Relaxed surfaces of Pt3GaSi5 (Imm2)

Miller indices refer to the conventional cell with roughly a = 4.1 Å, b = 12.3 Å, c = 5.8 Å. A slab's termination, or an adsorbate's site, needn't be the most stable one. Unless it was free, the lattice is the bulk crystal's, which may come from another functional.

A (101) slab (3 Ga, 9 Pt and 15 Si atoms), relaxed in RPBE with the first 15 atoms held:
27
Lattice="7.1689 0 0 -3.5844 6.2283 0 0 0 22.6856" pbc="T T F"
Si 0.008 0 6.032
Si 3.547 2.049 6.023
Si -0.037 4.18 6.023
Pt 4.833 0 6.746
Pt 1.126 2.13 6.732
Pt 4.71 4.098 6.732
Ga 2.376 0 7.57
Si 5.935 2.088 7.558
Si 2.351 4.14 7.558
Si 1.169 2.033 9.242
Si 4.753 4.195 9.242
Si 4.796 0 9.272
Pt 5.922 2.138 10.07
Pt 2.338 4.091 10.07
Pt 2.458 0 10.155
Ga 7.157 0 10.984
Si 3.565 2.091 10.966
Si -0.02 4.137 10.966
Si 5.939 2.022 12.64
Si 2.355 4.206 12.64
Si 2.397 0 12.681
Pt 3.526 2.144 13.422
Pt -0.058 4.084 13.422
Pt 0.047 0 13.554
Si 1.174 2.082 14.193
Si 4.759 4.147 14.193
Ga 4.745 0 14.408

A (101) slab with H added as an adsorbate (3 Ga, 1 H, 9 Pt and 15 Si atoms), relaxed in RPBE with the first 15 atoms held:
28
Lattice="7.1689 0 0 -3.5844 6.2283 0 0 0 22.6856" pbc="T T F"
Ga 4.746 0 5.787
Si 1.175 2.08 6.009
Si 4.759 4.148 6.009
Pt 0.046 0 6.656
Pt 3.528 2.144 6.78
Pt -0.056 4.085 6.78
Si 2.397 0 7.513
Si 5.94 2.022 7.555
Si 2.356 4.206 7.555
Ga 7.154 0 9.242
Si 3.567 2.092 9.244
Si -0.018 4.136 9.244
Pt 2.458 0 10.03
Pt 5.922 2.138 10.115
Pt 2.338 4.091 10.115
Si 4.79 0 10.971
Si 1.169 2.038 10.966
Si -2.413 4.193 10.966
Si 5.944 2.074 12.655
Si 2.351 4.125 12.655
Ga -1.208 6.208 12.665
Pt 4.71 4.075 13.447
Pt 1.128 2.117 13.451
Pt 1.255 6.213 13.45
Si 3.543 2.037 14.202
Si -3.572 6.219 14.196
Si -0.043 4.176 14.308
H -0.054 4.196 15.816

A (101) slab with H added as an adsorbate (3 Ga, 1 H, 9 Pt and 15 Si atoms), relaxed in RPBE with the first 15 atoms held:
28
Lattice="7.1689 0 0 -3.5844 6.2283 0 0 0 22.6856" pbc="T T F"
Si 0.008 0 6.032
Si 3.547 2.049 6.023
Si -0.037 4.18 6.023
Pt 4.833 0 6.746
Pt 1.126 2.13 6.732
Pt 4.71 4.098 6.732
Ga 2.376 0 7.57
Si 5.935 2.088 7.558
Si 2.351 4.14 7.558
Si 1.169 2.033 9.242
Si 4.753 4.195 9.242
Si 4.796 0 9.272
Pt 5.922 2.138 10.07
Pt 2.338 4.091 10.07
Pt 2.458 0 10.155
Ga 7.152 0.002 10.998
Si 3.566 2.09 10.978
Si -0.014 4.134 10.981
Si 2.4 0.004 12.723
Si 5.935 2.026 12.673
Si 2.348 4.206 12.678
Pt 3.523 2.147 13.42
Pt -0.054 4.08 13.425
Pt 0.051 0.017 13.549
Si 4.762 4.153 14.223
Si 1.183 2.087 14.348
Ga 1.164 6.227 14.447
H 1.229 2.14 15.856

A (101) slab with CO added as an adsorbate (1 C, 3 Ga, 1 O, 9 Pt and 15 Si atoms), relaxed in RPBE with the first 15 atoms held:
29
Lattice="7.1689 0 0 -3.5844 6.2283 0 0 0 22.6856" pbc="T T F"
Ga 4.746 0 5.787
Si 1.175 2.08 6.009
Si 4.759 4.148 6.009
Pt 0.046 0 6.656
Pt 3.528 2.144 6.78
Pt -0.056 4.085 6.78
Si 2.397 0 7.513
Si 5.94 2.022 7.555
Si 2.356 4.206 7.555
Ga 7.154 0 9.242
Si 3.567 2.092 9.244
Si -0.018 4.136 9.244
Pt 2.458 0 10.03
Pt 5.922 2.138 10.115
Pt 2.338 4.091 10.115
Si 4.794 0 10.989
Si 1.172 2.031 10.98
Si -2.413 4.198 10.98
Ga 2.402 0 12.634
Si 5.913 2.111 12.637
Si 2.328 4.118 12.637
Pt 4.838 0 13.501
Pt 1.112 2.12 13.487
Pt 4.696 4.108 13.487
Si 3.538 2.052 14.211
Si -0.046 4.176 14.211
Si 0.017 0 14.262
C -3.539 6.226 16.143
O -3.555 6.223 17.301

A (101) slab with CO added as an adsorbate (1 C, 3 Ga, 1 O, 9 Pt and 15 Si atoms), relaxed in RPBE with the first 15 atoms held:
29
Lattice="7.1689 0 0 -3.5844 6.2283 0 0 0 22.6856" pbc="T T F"
Si 0.008 0 6.032
Si 3.547 2.049 6.023
Si -0.037 4.18 6.023
Pt 4.833 0 6.746
Pt 1.126 2.13 6.732
Pt 4.71 4.098 6.732
Ga 2.376 0 7.57
Si 5.935 2.088 7.558
Si 2.351 4.14 7.558
Si 1.169 2.033 9.242
Si 4.753 4.195 9.242
Si 4.796 0 9.272
Pt 5.922 2.138 10.07
Pt 2.338 4.091 10.07
Pt 2.458 0 10.155
Ga 7.158 0.002 11.01
Si 3.562 2.089 10.999
Si -0.015 4.13 11.002
Si 5.909 2.013 12.645
Si 2.371 4.206 12.646
Si -1.179 6.181 12.688
Pt 3.512 2.123 13.461
Pt -0.047 4.054 13.464
Pt -3.532 6.215 13.585
Si 4.765 4.128 14.233
Si 1.178 2.063 14.294
Ga 1.163 6.215 14.41
C 1.234 2.125 16.172
O 1.255 2.155 17.33
